Relaxed structures: Pm-3m HfIr3(100) on Im-3m Fe(100)

1 cell of HfIr3(100) on 2 of Fe(100), with [001] along [01-1]; the film is strained by +2.8% and +2.8% in the plane and −2.2% along its normal. The learned potential PET-MAD placed the film on the substrate, for up to three pairs of terminations. DFT then relaxed up to 6 Å on each side of the interface, with the rest of the substrate held and the rest of the film rigid, and the same atoms of each slab alone.

The interface (18 Fe, 3 Hf and 9 Ir atoms), relaxed in r2SCAN+rVV10:
30
Lattice="2.855 2.855 0 -2.855 2.855 0 0 0 35.84" pbc="T T F"
Fe 0 0 6.585
Fe 0 2.855 6.585
Fe -1.427 1.427 8.013
Fe 1.427 1.427 8.013
Fe 0 0 9.44
Fe 0 2.855 9.44
Fe -1.427 1.427 10.868
Fe 1.427 1.427 10.868
Fe 0 0 12.295
Fe 0 2.855 12.295
Fe -1.428 1.428 13.721
Fe 1.427 1.428 13.721
Fe -0.002 2.856 15.175
Fe 2.853 2.856 15.172
Fe 1.425 1.429 16.585
Fe 1.425 4.284 16.585
Fe -0.003 2.857 18.038
Fe 2.852 2.857 18.04
Ir 1.423 1.429 19.598
Ir 1.424 4.284 19.598
Ir 2.85 2.857 21.517
Hf -0.005 2.857 21.572
Ir 1.423 1.43 23.468
Ir 1.423 4.284 23.468
Hf -0.008 2.858 25.343
Ir 2.852 2.857 25.39
Ir 1.428 1.429 27.329
Ir 1.425 4.283 27.329
Hf -0.005 2.858 29.178
Ir 0 5.708 29.178

The strained slab of Pm-3m HfIr3(100) alone (3 Hf and 9 Ir atoms), relaxed in r2SCAN+rVV10:
12
Lattice="2.855 2.855 0 -2.855 2.855 0 0 0 23.04" pbc="T T F"
Ir -1.427 1.431 6.793
Ir 1.425 1.427 6.793
Ir -0.001 0.001 8.567
Hf -0.001 2.858 8.621
Ir -1.429 1.429 10.55
Ir 1.426 1.43 10.55
Hf -0.005 2.858 12.409
Ir 0.001 0.001 12.457
Ir -1.426 1.427 14.396
Ir -1.424 4.284 14.396
Ir -2.851 2.853 16.245
Hf -0.002 2.857 16.244
